Relaxed surfaces of FeMn2N2 (I4/mmm)

Miller indices refer to the conventional cell with roughly a = 3.0 Å, c = 12.0 Å. A slab's termination, or an adsorbate's site, needn't be the most stable one. Unless it was free, the lattice is the bulk crystal's, which may come from another functional.

A (001) slab (2 Fe, 4 Mn and 4 N atoms), relaxed in r2SCAN:
10
Lattice="2.9442 0 0 0 2.9442 0 0 0 24.1297" pbc="T T F"
Mn 0 0 7.249
N 1.472 1.472 7.219
Fe 1.472 1.472 9.097
Mn 0 0 11.042
N 1.472 1.472 10.985
N 0 0 13.145
Mn 1.472 1.472 13.087
Fe 0 0 15.032
N 0 0 16.91
Mn 1.472 1.472 16.88

A (110) slab (12 Fe, 24 Mn and 24 N atoms), relaxed in r2SCAN:
60
Lattice="4.1638 0 0 0 11.8763 0 0 0 24.6895" pbc="T T F"
N 0 1.858 7.121
Mn 2.082 2.016 7.072
Mn 0 3.922 7.072
N 2.082 4.08 7.121
N 2.082 7.796 7.121
Mn 0 7.954 7.072
Mn 2.082 9.86 7.072
N 0 10.018 7.121
Fe 0 0 7.364
Fe 2.082 5.938 7.364
Fe 2.082 0 9.167
Mn 0 1.985 9.209
Mn 2.082 3.953 9.209
Fe 0 5.938 9.167
Mn 2.082 7.923 9.209
Mn 0 9.891 9.209
N 2.082 1.882 9.266
N 0 4.056 9.266
N 0 7.82 9.266
N 2.082 9.995 9.266
Fe 0 0 11.275
N 0 1.883 11.316
Mn 2.082 1.945 11.305
Mn 0 3.993 11.305
N 2.082 4.055 11.316
Fe 2.082 5.938 11.275
N 2.082 7.821 11.316
Mn 0 7.883 11.305
Mn 2.082 9.931 11.305
N 0 9.993 11.316
Fe 2.082 0 13.414
Mn 0 1.945 13.385
N 2.082 1.883 13.374
Mn 2.082 3.993 13.385
N 0 4.055 13.374
Fe 0 5.938 13.414
N 0 7.821 13.374
Mn 2.082 7.883 13.385
Mn 0 9.931 13.385
N 2.082 9.993 13.374
N 0 1.882 15.424
N 2.082 4.056 15.424
N 2.082 7.82 15.424
N 0 9.995 15.424
Fe 0 0 15.522
Mn 2.082 1.985 15.48
Mn 0 3.953 15.48
Fe 2.082 5.938 15.522
Mn 0 7.923 15.48
Mn 2.082 9.891 15.48
Fe 2.082 0 17.326
Fe 0 5.938 17.326
N 2.082 1.858 17.569
Mn 0 2.016 17.618
Mn 2.082 3.922 17.618
N 0 4.08 17.569
N 0 7.796 17.569
Mn 2.082 7.954 17.618
Mn 0 9.86 17.618
N 2.082 10.018 17.569
